Relaxed structures from a DFT study of Fe on Mo's site in free-standing monolayer 2H-MoSe2

They can include metastable forms and reference structures, such as a clean host or a free molecule. Learned potentials proposed many of the starting structures, and made any amorphous part.

A slab (FeMo35Se72, charge +2), relaxed in r2SCAN+rVV10:
108
Lattice="19.822 0 0 -9.911 17.1663 0 0 0 19" pbc="T T F"
Se 3.311 1.91 7.834
Se 6.611 1.911 7.842
Se 9.91 1.91 7.839
Se 13.21 1.911 7.838
Se 16.512 1.911 7.831
Se -1.649 4.768 7.833
Se 1.648 4.768 7.835
Se 4.96 4.769 7.841
Se 8.26 4.769 7.842
Se 11.561 4.769 7.841
Se 14.861 4.77 7.839
Se -3.307 7.625 7.843
Se -0.001 7.626 7.844
Se 3.306 7.624 7.845
Se 6.609 7.627 7.841
Se 9.91 7.626 7.841
Se 13.211 7.628 7.839
Se -4.961 10.49 7.843
Se -1.654 10.489 7.843
Se 1.654 10.488 7.843
Se 4.961 10.489 7.843
Se 8.26 10.484 7.84
Se 11.561 10.484 7.841
Se 9.912 13.342 7.831
Se -6.605 13.352 7.834
Se -3.306 13.352 7.844
Se 0 13.353 7.842
Se 3.306 13.351 7.842
Se 6.606 13.353 7.832
Se -4.956 16.209 7.834
Se -1.654 16.217 7.843
Se 1.654 16.217 7.842
Se 4.957 16.209 7.831
Se 0.001 1.839 7.916
Se -8.315 16.244 7.916
Se 8.319 16.246 7.916
Fe 0.001 0 9.5
Mo 3.324 0.008 9.502
Mo 6.598 0.005 9.502
Mo 9.911 0.006 9.5
Mo 13.224 0.005 9.498
Mo 16.5 0.009 9.498
Mo 1.669 2.871 9.502
Mo 4.957 2.862 9.502
Mo 8.261 2.861 9.501
Mo 11.561 2.861 9.5
Mo 14.864 2.862 9.499
Mo 18.153 2.87 9.5
Mo -0.001 5.711 9.501
Mo 3.304 5.71 9.502
Mo 6.608 5.722 9.502
Mo 9.911 5.721 9.501
Mo 13.213 5.722 9.5
Mo 16.517 5.711 9.5
Mo -1.654 8.579 9.501
Mo 1.653 8.578 9.502
Mo 4.961 8.579 9.502
Mo 8.259 8.58 9.501
Mo 11.562 8.58 9.501
Mo 14.86 8.58 9.501
Mo -3.309 11.443 9.501
Mo 0 11.443 9.501
Mo 3.308 11.443 9.5
Mo 6.617 11.449 9.5
Mo 9.91 11.441 9.501
Mo 13.205 11.448 9.501
Mo -4.965 14.31 9.501
Mo -1.654 14.308 9.501
Mo 1.654 14.308 9.499
Mo 4.965 14.311 9.498
Mo 8.259 14.283 9.499
Mo 11.563 14.282 9.5
Se 0 1.839 11.084
Se -8.316 16.243 11.086
Se 8.318 16.246 11.082
Se 3.31 1.91 11.169
Se 6.611 1.91 11.162
Se 9.912 1.909 11.162
Se 13.211 1.91 11.159
Se 16.511 1.91 11.166
Se -1.65 4.767 11.167
Se 1.648 4.767 11.169
Se 4.96 4.769 11.163
Se 8.261 4.768 11.161
Se 11.561 4.768 11.16
Se 14.861 4.769 11.16
Se -3.307 7.624 11.158
Se -0.001 7.626 11.159
Se 3.306 7.624 11.159
Se 6.61 7.627 11.163
Se 9.911 7.626 11.161
Se 13.212 7.627 11.162
Se -4.961 10.489 11.158
Se -1.654 10.489 11.159
Se 1.654 10.489 11.159
Se 4.961 10.49 11.158
Se 8.26 10.485 11.161
Se 11.561 10.484 11.161
Se 9.91 13.343 11.169
Se -6.606 13.352 11.168
Se -3.305 13.352 11.158
Se 0.001 13.353 11.159
Se 3.306 13.353 11.156
Se 6.605 13.354 11.166
Se -4.956 16.209 11.169
Se -1.653 16.216 11.158
Se 1.655 16.217 11.156
Se 4.957 16.21 11.166

A slab (FeMo35Se72, charge +2, net moment 2 μB), relaxed in r2SCAN+rVV10:
108
Lattice="19.822 0 0 -9.911 17.1663 0 0 0 19" pbc="T T F"
Se 3.303 1.9 7.839
Se 6.609 1.907 7.84
Se 9.902 1.908 7.837
Se 13.194 1.914 7.841
Se 16.481 1.929 7.825
Se -1.656 4.767 7.823
Se 1.642 4.752 7.832
Se 4.953 4.763 7.842
Se 8.254 4.771 7.841
Se 11.554 4.773 7.84
Se 14.85 4.782 7.842
Se -3.304 7.625 7.842
Se 0 7.617 7.847
Se 3.306 7.62 7.844
Se 6.608 7.628 7.839
Se 9.906 7.631 7.841
Se 13.209 7.636 7.837
Se -4.953 10.484 7.842
Se -1.646 10.486 7.841
Se 1.66 10.485 7.842
Se 4.964 10.492 7.843
Se 8.262 10.494 7.841
Se 11.564 10.488 7.839
Se -6.585 13.339 7.832
Se -3.289 13.343 7.841
Se 0.007 13.347 7.84
Se 3.314 13.356 7.846
Se 6.616 13.367 7.831
Se 9.916 13.355 7.838
Se -4.934 16.198 7.832
Se -1.646 16.213 7.842
Se 1.655 16.214 7.842
Se 4.953 16.215 7.822
Se -0.024 1.8 7.937
Se -8.247 16.205 7.886
Se 8.338 16.286 7.935
Mo 6.609 0 9.501
Mo 9.913 0.004 9.501
Mo 13.22 0.003 9.5
Mo 16.456 0.048 9.5
Mo 1.653 2.861 9.501
Mo 4.956 2.853 9.501
Mo 8.255 2.862 9.501
Mo 11.545 2.864 9.5
Mo 14.847 2.871 9.5
Mo 18.097 2.89 9.5
Mo -0.004 5.694 9.501
Mo 3.295 5.704 9.501
Mo 6.602 5.722 9.501
Mo 9.905 5.724 9.501
Mo 13.203 5.735 9.5
Mo 16.517 5.714 9.5
Mo -1.652 8.58 9.501
Mo 1.655 8.575 9.501
Mo 4.962 8.578 9.501
Mo 8.256 8.586 9.501
Mo 11.559 8.585 9.501
Mo 14.864 8.578 9.501
Mo -6.607 11.442 9.501
Mo -3.299 11.436 9.501
Mo 0.008 11.439 9.501
Mo 3.312 11.444 9.5
Mo 9.917 11.446 9.5
Mo 6.618 11.459 9.5
Mo -8.229 14.28 9.5
Mo -4.943 14.297 9.501
Mo -1.643 14.304 9.501
Mo 1.654 14.306 9.5
Mo 4.977 14.321 9.5
Mo 8.259 14.303 9.5
Fe -9.785 17.092 9.5
Mo -6.571 17.152 9.501
Se -0.025 1.8 11.064
Se -8.247 16.205 11.115
Se 8.338 16.286 11.064
Se 3.302 1.9 11.163
Se 6.61 1.907 11.163
Se 9.902 1.908 11.164
Se 13.195 1.914 11.159
Se 16.481 1.928 11.174
Se -1.656 4.767 11.178
Se 1.642 4.751 11.17
Se 4.953 4.763 11.16
Se 8.255 4.771 11.161
Se 11.554 4.773 11.16
Se 14.85 4.781 11.159
Se -3.304 7.625 11.159
Se 0 7.617 11.155
Se 3.306 7.621 11.158
Se 6.609 7.628 11.163
Se 9.906 7.631 11.161
Se 13.209 7.636 11.164
Se -4.953 10.484 11.16
Se -1.645 10.486 11.161
Se 1.66 10.485 11.16
Se 4.964 10.492 11.157
Se 8.262 10.494 11.159
Se 11.564 10.488 11.162
Se -6.585 13.339 11.169
Se -3.289 13.343 11.161
Se 0.007 13.347 11.161
Se 3.314 13.357 11.154
Se 6.616 13.367 11.168
Se 9.916 13.355 11.162
Se -4.934 16.198 11.17
Se -1.646 16.213 11.16
Se 1.655 16.214 11.158
Se 4.954 16.215 11.178

A slab (FeMo35Se72, net moment 2 μB), relaxed in r2SCAN+rVV10:
108
Lattice="19.822 0 0 -9.911 17.1663 0 0 0 19" pbc="T T F"
Se 3.326 1.925 7.831
Se 6.617 1.906 7.844
Se 9.917 1.905 7.842
Se 13.224 1.903 7.843
Se 16.537 1.896 7.848
Se -1.64 4.779 7.832
Se 1.656 4.783 7.829
Se 4.962 4.776 7.844
Se 8.265 4.767 7.843
Se 11.57 4.764 7.844
Se 14.875 4.763 7.843
Se -3.303 7.63 7.844
Se 0.001 7.635 7.844
Se 3.305 7.633 7.842
Se 6.609 7.628 7.842
Se 9.915 7.625 7.843
Se 13.22 7.625 7.842
Se -4.96 10.495 7.843
Se -1.656 10.495 7.842
Se 1.648 10.492 7.842
Se 4.953 10.487 7.841
Se 8.255 10.48 7.844
Se 11.568 10.483 7.844
Se 3.299 13.347 7.844
Se 6.597 13.341 7.829
Se 9.907 13.323 7.83
Se -6.621 13.367 7.833
Se -3.316 13.358 7.848
Se -0.006 13.353 7.842
Se -4.975 16.216 7.832
Se -1.658 16.214 7.843
Se 1.651 16.211 7.844
Se 4.952 16.197 7.831
Se 0.017 1.873 7.912
Se 8.299 16.216 7.913
Se -8.389 16.288 7.957
Mo 3.329 0.042 9.5
Mo 9.91 0 9.5
Fe 19.709 0.067 9.5
Mo -1.641 2.895 9.5
Mo 1.716 2.9 9.5
Mo 4.969 2.868 9.5
Mo 8.268 2.859 9.5
Mo 11.571 2.855 9.5
Mo 14.876 2.855 9.5
Mo -3.295 5.718 9.5
Mo 0.004 5.725 9.5
Mo 3.303 5.73 9.5
Mo 6.613 5.724 9.5
Mo 9.917 5.718 9.5
Mo 13.223 5.718 9.5
Mo -4.956 8.584 9.5
Mo -1.653 8.588 9.5
Mo 1.654 8.587 9.5
Mo 4.956 8.583 9.5
Mo 8.26 8.576 9.5
Mo 11.568 8.576 9.5
Mo -3.309 11.446 9.5
Mo -0.004 11.446 9.5
Mo 3.302 11.44 9.5
Mo 6.6 11.441 9.5
Mo 9.911 11.428 9.5
Mo -6.609 11.455 9.5
Mo 8.258 14.23 9.5
Mo -4.976 14.317 9.5
Mo -1.656 14.309 9.5
Mo 1.647 14.304 9.5
Mo 4.955 14.3 9.5
Mo 11.537 14.262 9.5
Mo 6.583 17.139 9.5
Mo -3.314 17.162 9.5
Mo 3.311 17.16 9.5
Se -8.389 16.288 11.044
Se 0.017 1.873 11.088
Se 8.299 16.216 11.086
Se 3.326 1.925 11.169
Se 6.617 1.906 11.156
Se 9.917 1.905 11.158
Se 13.224 1.903 11.156
Se 16.537 1.896 11.151
Se -1.64 4.779 11.168
Se 1.655 4.783 11.171
Se 4.962 4.776 11.156
Se 8.265 4.767 11.157
Se 11.57 4.764 11.156
Se 14.875 4.762 11.157
Se -3.303 7.63 11.156
Se 0.001 7.636 11.156
Se 3.305 7.633 11.159
Se 6.609 7.628 11.158
Se 9.915 7.625 11.157
Se 13.22 7.625 11.158
Se -4.96 10.495 11.157
Se -1.656 10.495 11.158
Se 1.648 10.492 11.157
Se 4.953 10.487 11.159
Se 8.255 10.48 11.156
Se 11.568 10.483 11.156
Se 3.299 13.347 11.155
Se 6.597 13.341 11.17
Se 9.906 13.323 11.17
Se -6.621 13.367 11.168
Se -3.316 13.358 11.152
Se -0.006 13.353 11.158
Se -4.975 16.216 11.168
Se -1.658 16.214 11.156
Se 1.652 16.211 11.155
Se 4.952 16.197 11.168

A slab (FeMo35Se72, net moment 2 μB), relaxed in r2SCAN+rVV10:
108
Lattice="19.822 0 0 -9.911 17.1663 0 0 0 19" pbc="T T F"
Se 3.353 1.936 7.829
Se 6.632 1.914 7.843
Se 9.923 1.91 7.842
Se 13.222 1.904 7.841
Se 16.538 1.883 7.85
Se -1.633 4.755 7.837
Se 1.665 4.77 7.831
Se 4.974 4.786 7.843
Se 8.274 4.777 7.842
Se 11.575 4.771 7.843
Se 14.878 4.76 7.843
Se -3.301 7.621 7.846
Se 0.001 7.622 7.845
Se 3.305 7.629 7.84
Se 6.616 7.638 7.842
Se 9.92 7.638 7.843
Se 13.219 7.632 7.842
Se -4.962 10.496 7.846
Se -1.659 10.486 7.842
Se 1.642 10.483 7.841
Se 4.944 10.482 7.84
Se 8.261 10.498 7.841
Se 11.561 10.504 7.844
Se -0.011 13.346 7.841
Se 3.281 13.338 7.839
Se 6.57 13.326 7.836
Se -6.609 13.374 7.837
Se -3.309 13.356 7.846
Se -4.948 16.223 7.831
Se -1.651 16.214 7.84
Se 1.639 16.207 7.84
Se 4.914 16.193 7.836
Se 8.182 16.168 7.838
Se 0.043 1.84 7.901
Se 9.9 13.38 7.851
Se -8.298 16.283 7.903
Mo 6.616 0.001 9.5
Mo 9.909 0 9.5
Mo 3.364 0.058 9.501
Mo -1.626 2.862 9.5
Mo 1.732 2.884 9.5
Mo 4.988 2.88 9.5
Mo 8.279 2.868 9.499
Mo 11.575 2.862 9.499
Mo 14.878 2.851 9.5
Mo -3.29 5.707 9.5
Mo 0.011 5.71 9.5
Mo 3.309 5.729 9.5
Mo 6.624 5.735 9.499
Mo 9.924 5.729 9.5
Mo 13.226 5.723 9.5
Mo -4.955 8.583 9.5
Mo -1.652 8.579 9.5
Mo 1.652 8.578 9.5
Mo 4.955 8.581 9.499
Mo 8.266 8.593 9.5
Mo 11.57 8.592 9.5
Mo -3.308 11.446 9.5
Mo -0.009 11.439 9.5
Mo 3.291 11.435 9.499
Mo 6.593 11.43 9.499
Mo -6.614 11.464 9.501
Mo 9.908 11.458 9.5
Mo -8.245 14.325 9.5
Mo -4.961 14.32 9.5
Mo -1.655 14.308 9.5
Mo 1.638 14.299 9.499
Mo 4.927 14.288 9.499
Mo 8.2 14.282 9.5
Mo 6.558 17.126 9.498
Mo 3.285 17.161 9.5
Fe 9.908 17.162 9.503
Se 0.044 1.842 11.102
Se 16.538 1.883 11.149
Se 9.9 13.38 11.15
Se -8.294 16.284 11.102
Se 3.354 1.937 11.171
Se 6.632 1.914 11.156
Se 9.923 1.91 11.157
Se 13.222 1.904 11.158
Se -1.633 4.755 11.163
Se 1.666 4.77 11.169
Se 4.974 4.786 11.156
Se 8.274 4.776 11.157
Se 11.574 4.771 11.156
Se 14.878 4.759 11.156
Se -3.301 7.621 11.154
Se 0.001 7.622 11.155
Se 3.305 7.629 11.159
Se 6.616 7.638 11.157
Se 9.919 7.637 11.156
Se 13.219 7.632 11.158
Se -4.962 10.496 11.155
Se -1.659 10.487 11.158
Se 1.642 10.483 11.158
Se 4.944 10.482 11.159
Se 8.26 10.498 11.158
Se 11.561 10.504 11.156
Se -0.011 13.346 11.158
Se 3.281 13.338 11.16
Se 6.57 13.325 11.163
Se -6.609 13.375 11.164
Se -3.309 13.356 11.155
Se -4.947 16.223 11.169
Se -1.651 16.214 11.159
Se 1.639 16.207 11.159
Se 4.915 16.193 11.162
Se 8.19 16.171 11.15

A slab (FeMo35Se72, net moment 2 μB), relaxed in r2SCAN+rVV10:
108
Lattice="19.822 0 0 -9.911 17.1663 0 0 0 19" pbc="T T F"
Se 3.3 1.912 7.85
Se 6.607 1.908 7.844
Se 9.916 1.905 7.843
Se 13.226 1.902 7.843
Se -1.646 4.793 7.836
Se 1.658 4.805 7.831
Se 4.959 4.772 7.842
Se 8.263 4.765 7.844
Se 11.57 4.763 7.844
Se 14.875 4.761 7.843
Se -3.306 7.635 7.843
Se -0.001 7.646 7.841
Se 3.305 7.639 7.842
Se 6.608 7.626 7.843
Se 9.914 7.622 7.843
Se 13.218 7.623 7.842
Se -4.961 10.493 7.842
Se -1.657 10.497 7.843
Se 1.648 10.497 7.842
Se 4.95 10.488 7.84
Se 8.254 10.477 7.844
Se 11.566 10.48 7.844
Se 3.301 13.349 7.844
Se 6.603 13.336 7.836
Se 9.902 13.32 7.83
Se -6.619 13.357 7.836
Se -3.313 13.355 7.846
Se -0.005 13.355 7.842
Se -4.965 16.208 7.833
Se -1.658 16.215 7.846
Se 1.653 16.211 7.844
Se 4.957 16.201 7.84
Se 0.02 1.94 7.868
Se 16.544 1.889 7.85
Se -8.329 16.246 7.907
Se 8.289 16.198 7.874
Mo 6.595 0.001 9.501
Mo 9.91 0.001 9.5
Fe 0.119 0.152 9.503
Mo -1.64 2.902 9.5
Mo 1.66 2.924 9.501
Mo 4.959 2.867 9.501
Mo 8.263 2.857 9.5
Mo 11.571 2.855 9.5
Mo 14.882 2.853 9.5
Mo -3.301 5.726 9.5
Mo 0.005 5.742 9.5
Mo 3.309 5.734 9.5
Mo 6.609 5.721 9.5
Mo 9.917 5.716 9.5
Mo 13.224 5.715 9.5
Mo -4.957 8.585 9.5
Mo -1.655 8.591 9.5
Mo 1.651 8.592 9.5
Mo 4.956 8.584 9.5
Mo 8.26 8.573 9.5
Mo 11.567 8.573 9.5
Mo -6.608 11.448 9.5
Mo -3.311 11.446 9.5
Mo -0.005 11.449 9.5
Mo 3.301 11.442 9.5
Mo 6.596 11.432 9.5
Mo 9.909 11.426 9.5
Mo 8.266 14.244 9.499
Mo -4.969 14.311 9.501
Mo -1.657 14.307 9.501
Mo 1.648 14.304 9.5
Mo 4.957 14.298 9.5
Mo 11.533 14.254 9.5
Mo 6.608 17.133 9.499
Mo -6.593 17.155 9.501
Mo 3.308 17.162 9.5
Se 0.021 1.942 11.134
Se 16.544 1.889 11.15
Se -8.328 16.246 11.096
Se 8.294 16.201 11.12
Se 3.3 1.913 11.152
Se 6.607 1.908 11.157
Se 9.916 1.905 11.158
Se 13.227 1.902 11.157
Se -1.646 4.793 11.165
Se 1.658 4.806 11.17
Se 4.959 4.772 11.159
Se 8.263 4.765 11.157
Se 11.57 4.763 11.157
Se 14.875 4.761 11.158
Se -3.306 7.635 11.157
Se -0.001 7.646 11.159
Se 3.305 7.639 11.158
Se 6.608 7.626 11.158
Se 9.914 7.622 11.158
Se 13.218 7.623 11.158
Se -4.961 10.493 11.159
Se -1.657 10.497 11.158
Se 1.648 10.497 11.159
Se 4.951 10.488 11.161
Se 8.254 10.477 11.157
Se 11.566 10.48 11.156
Se 3.301 13.349 11.156
Se 6.604 13.336 11.164
Se 9.902 13.321 11.17
Se -6.619 13.356 11.165
Se -3.313 13.354 11.155
Se -0.005 13.355 11.159
Se -4.964 16.208 11.168
Se -1.658 16.215 11.155
Se 1.653 16.211 11.157
Se 4.958 16.201 11.16

A slab (FeMo35Se72), relaxed in r2SCAN+rVV10:
108
Lattice="19.822 0 0 -9.911 17.1663 0 0 0 19" pbc="T T F"
Se 3.369 1.945 7.819
Se 6.637 1.911 7.846
Se 9.924 1.907 7.843
Se 13.219 1.901 7.841
Se 16.528 1.889 7.84
Se -1.627 4.725 7.84
Se 1.664 4.761 7.823
Se 4.974 4.791 7.845
Se 8.273 4.776 7.843
Se 11.574 4.77 7.844
Se 14.877 4.756 7.847
Se -3.301 7.613 7.847
Se -0.001 7.61 7.85
Se 3.304 7.629 7.84
Se 6.614 7.64 7.842
Se 9.918 7.637 7.844
Se 13.219 7.631 7.842
Se -4.968 10.5 7.847
Se -1.662 10.484 7.843
Se 1.641 10.482 7.843
Se 4.945 10.485 7.842
Se 8.256 10.496 7.841
Se 11.558 10.505 7.847
Se -0.013 13.346 7.843
Se 3.284 13.34 7.841
Se 6.579 13.335 7.838
Se -6.632 13.394 7.84
Se 9.9 13.369 7.839
Se -4.956 16.226 7.823
Se -1.651 16.212 7.841
Se 1.642 16.206 7.842
Se 4.927 16.195 7.838
Se -3.32 13.36 7.85
Se 8.23 16.196 7.873
Se 0.055 1.744 7.971
Se -8.372 16.341 7.971
Mo 3.384 0.089 9.5
Mo 14.873 2.843 9.501
Mo 18.176 2.827 9.5
Mo 1.769 2.885 9.5
Mo 4.993 2.882 9.5
Mo 8.282 2.868 9.5
Mo 11.575 2.86 9.5
Mo -3.284 5.695 9.5
Mo 0.012 5.689 9.5
Mo 3.301 5.73 9.5
Mo 6.625 5.737 9.5
Mo 9.923 5.729 9.5
Mo 13.225 5.722 9.5
Mo -1.655 8.574 9.5
Mo 1.652 8.576 9.5
Mo 4.954 8.583 9.5
Mo 8.265 8.593 9.5
Mo 11.568 8.591 9.5
Mo 14.865 8.582 9.5
Mo -3.313 11.445 9.5
Mo -0.011 11.437 9.5
Mo 3.292 11.437 9.5
Mo 6.598 11.437 9.501
Mo -6.62 11.474 9.5
Mo 9.899 11.459 9.5
Mo -4.978 14.332 9.5
Mo -1.658 14.309 9.5
Mo 1.64 14.298 9.501
Mo 4.932 14.292 9.501
Mo 8.22 14.294 9.501
Mo 11.536 14.326 9.5
Fe 9.68 17.033 9.501
Mo 6.578 17.137 9.501
Mo -3.298 17.159 9.5
Mo 0 17.164 9.5
Mo 3.293 17.161 9.501
Se 0.055 1.744 11.029
Se -8.372 16.342 11.029
Se -0.001 7.61 11.15
Se -3.32 13.36 11.15
Se 8.231 16.196 11.128
Se 3.369 1.945 11.181
Se 6.637 1.911 11.154
Se 9.923 1.908 11.158
Se 13.219 1.901 11.16
Se 16.528 1.889 11.161
Se -1.627 4.725 11.16
Se 1.664 4.76 11.177
Se 4.974 4.791 11.154
Se 8.273 4.776 11.157
Se 11.573 4.77 11.157
Se 14.877 4.756 11.154
Se -3.301 7.613 11.153
Se 3.304 7.629 11.16
Se 6.614 7.639 11.158
Se 9.918 7.637 11.157
Se 13.219 7.631 11.158
Se -4.968 10.5 11.153
Se -1.662 10.484 11.157
Se 1.64 10.482 11.157
Se 4.945 10.485 11.159
Se 8.256 10.496 11.16
Se 11.558 10.505 11.154
Se -0.013 13.345 11.157
Se 3.284 13.34 11.16
Se 6.579 13.335 11.163
Se -6.632 13.394 11.16
Se 9.9 13.369 11.162
Se -4.956 16.226 11.177
Se -1.652 16.212 11.16
Se 1.642 16.206 11.159
Se 4.927 16.195 11.163

A slab (FeMo35Se72, net moment 4 μB), relaxed in r2SCAN+rVV10:
108
Lattice="19.822 0 0 -9.911 17.1663 0 0 0 19" pbc="T T F"
Se 6.609 1.903 7.843
Se 9.91 1.906 7.841
Se 13.208 1.907 7.843
Se 16.503 1.913 7.837
Se -1.651 4.778 7.827
Se 1.644 4.807 7.802
Se 4.953 4.771 7.843
Se 8.257 4.766 7.845
Se 11.561 4.768 7.843
Se 14.864 4.773 7.846
Se -3.306 7.632 7.841
Se -0.004 7.636 7.847
Se 3.305 7.635 7.844
Se 6.606 7.629 7.84
Se 9.91 7.627 7.843
Se 13.214 7.628 7.841
Se -4.954 10.487 7.841
Se -1.651 10.491 7.841
Se 1.651 10.492 7.84
Se 4.955 10.491 7.842
Se 8.256 10.484 7.843
Se 11.566 10.486 7.845
Se -6.598 13.346 7.827
Se -3.3 13.344 7.847
Se 0.002 13.35 7.841
Se 3.301 13.35 7.843
Se 6.599 13.349 7.833
Se 9.909 13.335 7.837
Se -4.925 16.186 7.802
Se -1.646 16.21 7.845
Se 1.652 16.211 7.842
Se 4.95 16.207 7.833
Se 0.003 1.842 7.947
Se 3.295 1.902 7.867
Se -8.315 16.247 7.948
Se 8.274 16.22 7.887
Mo 9.915 0.001 9.5
Mo 16.477 0.015 9.5
Mo 4.966 2.866 9.5
Mo 8.26 2.855 9.5
Mo 11.558 2.86 9.5
Mo 14.856 2.863 9.5
Mo 18.119 2.903 9.5
Mo 1.668 2.978 9.499
Mo -3.297 5.728 9.5
Mo 0.003 5.72 9.5
Mo 3.292 5.724 9.5
Mo 6.603 5.725 9.5
Mo 9.91 5.721 9.5
Mo 13.212 5.724 9.5
Mo -4.957 8.582 9.5
Mo -1.658 8.587 9.5
Mo 1.652 8.589 9.5
Mo 4.958 8.585 9.5
Mo 8.256 8.579 9.5
Mo 11.564 8.579 9.5
Mo -6.598 11.446 9.5
Mo -3.302 11.436 9.5
Mo 0.001 11.444 9.5
Mo 3.302 11.442 9.5
Mo 6.603 11.445 9.5
Mo 9.908 11.433 9.5
Mo 11.576 14.238 9.5
Mo -4.956 14.308 9.5
Mo -1.646 14.302 9.5
Mo 1.65 14.304 9.5
Mo 4.955 14.304 9.5
Mo 8.251 14.261 9.5
Mo -6.497 17.121 9.5
Fe 9.81 17.108 9.5
Mo -3.308 17.155 9.5
Mo 3.303 17.162 9.5
Se 0.003 1.841 11.052
Se 3.295 1.902 11.132
Se -8.316 16.248 11.051
Se 8.274 16.22 11.112
Se 6.609 1.903 11.157
Se 9.91 1.906 11.159
Se 13.208 1.907 11.157
Se 16.503 1.912 11.163
Se -1.651 4.778 11.173
Se 1.644 4.807 11.197
Se 4.953 4.771 11.157
Se 8.257 4.766 11.155
Se 11.561 4.768 11.157
Se 14.864 4.773 11.155
Se -3.306 7.632 11.159
Se -0.004 7.636 11.153
Se 3.305 7.635 11.155
Se 6.606 7.629 11.159
Se 9.91 7.627 11.157
Se 13.214 7.628 11.159
Se -4.954 10.487 11.159
Se -1.65 10.491 11.159
Se 1.651 10.492 11.159
Se 4.955 10.491 11.158
Se 8.255 10.484 11.157
Se 11.566 10.486 11.154
Se -6.598 13.346 11.173
Se -3.3 13.344 11.153
Se 0.002 13.35 11.159
Se 3.301 13.35 11.156
Se 6.599 13.349 11.166
Se 9.908 13.335 11.163
Se -4.926 16.186 11.198
Se -1.646 16.21 11.155
Se 1.653 16.211 11.158
Se 4.95 16.207 11.166

A slab (FeMo35Se72, charge +1, net moment 1 μB), relaxed in r2SCAN+rVV10:
108
Lattice="19.822 0 0 -9.911 17.1663 0 0 0 19" pbc="T T F"
Se 3.342 1.929 7.826
Se 6.625 1.912 7.842
Se 9.917 1.909 7.84
Se 13.214 1.907 7.839
Se 16.52 1.899 7.837
Se -1.638 4.749 7.835
Se 1.657 4.764 7.829
Se 4.969 4.78 7.842
Se 8.268 4.773 7.841
Se 11.567 4.77 7.842
Se 14.869 4.763 7.842
Se -3.304 7.619 7.845
Se 0 7.619 7.846
Se 3.305 7.626 7.841
Se 6.612 7.633 7.84
Se 9.915 7.632 7.841
Se 13.215 7.629 7.84
Se -4.964 10.495 7.845
Se -1.658 10.486 7.842
Se 1.646 10.484 7.842
Se 4.952 10.485 7.841
Se 8.259 10.49 7.839
Se 11.56 10.495 7.842
Se -0.008 13.349 7.842
Se 3.292 13.344 7.84
Se 6.586 13.341 7.831
Se -6.616 13.373 7.835
Se -3.312 13.355 7.846
Se 9.905 13.358 7.837
Se -4.956 16.218 7.828
Se -1.654 16.215 7.841
Se 1.646 16.212 7.841
Se 4.936 16.199 7.831
Se 0.027 1.799 7.933
Se 8.263 16.215 7.896
Se -8.339 16.289 7.934
Mo 6.606 0.001 9.5
Mo 9.91 0.003 9.5
Mo 13.213 -0.001 9.499
Mo 3.352 0.051 9.5
Mo 1.72 2.875 9.5
Mo 4.978 2.873 9.5
Mo 8.272 2.866 9.5
Mo 11.568 2.861 9.5
Mo 14.868 2.854 9.499
Mo 18.169 2.853 9.499
Mo 0.006 5.702 9.5
Mo 3.304 5.72 9.5
Mo 6.618 5.73 9.5
Mo 9.917 5.726 9.5
Mo 13.219 5.722 9.5
Mo 16.527 5.703 9.5
Mo -1.654 8.576 9.5
Mo 1.653 8.576 9.5
Mo 4.958 8.58 9.499
Mo 8.262 8.587 9.499
Mo 11.566 8.587 9.499
Mo 14.863 8.58 9.5
Mo -3.31 11.444 9.5
Mo -0.006 11.44 9.5
Mo 3.299 11.439 9.499
Mo 6.606 11.442 9.498
Mo 9.906 11.449 9.499
Mo -6.619 11.461 9.499
Mo -4.97 14.32 9.5
Mo -1.656 14.309 9.5
Mo 1.645 14.303 9.499
Mo 4.945 14.299 9.498
Mo 8.229 14.281 9.498
Mo 11.556 14.308 9.499
Fe 9.808 17.106 9.499
Mo 6.572 17.152 9.498
Se 0.026 1.799 11.065
Se 8.263 16.215 11.101
Se -8.339 16.289 11.064
Se 3.342 1.929 11.174
Se 6.625 1.912 11.158
Se 9.918 1.909 11.159
Se 13.215 1.906 11.159
Se 16.52 1.898 11.16
Se -1.638 4.748 11.163
Se 1.656 4.763 11.171
Se 4.969 4.781 11.158
Se 8.268 4.773 11.159
Se 11.568 4.77 11.158
Se 14.869 4.763 11.157
Se -3.304 7.619 11.155
Se 0 7.619 11.154
Se 3.305 7.626 11.158
Se 6.612 7.634 11.159
Se 9.915 7.633 11.158
Se 13.215 7.629 11.159
Se -4.965 10.495 11.154
Se -1.658 10.486 11.157
Se 1.647 10.485 11.157
Se 4.953 10.486 11.157
Se 8.259 10.491 11.158
Se 11.56 10.495 11.157
Se -0.007 13.349 11.157
Se 3.293 13.345 11.157
Se 6.587 13.341 11.166
Se -6.617 13.373 11.163
Se -3.312 13.355 11.154
Se 9.904 13.358 11.16
Se -4.957 16.218 11.171
Se -1.653 16.215 11.158
Se 1.647 16.212 11.157
Se 4.937 16.199 11.166
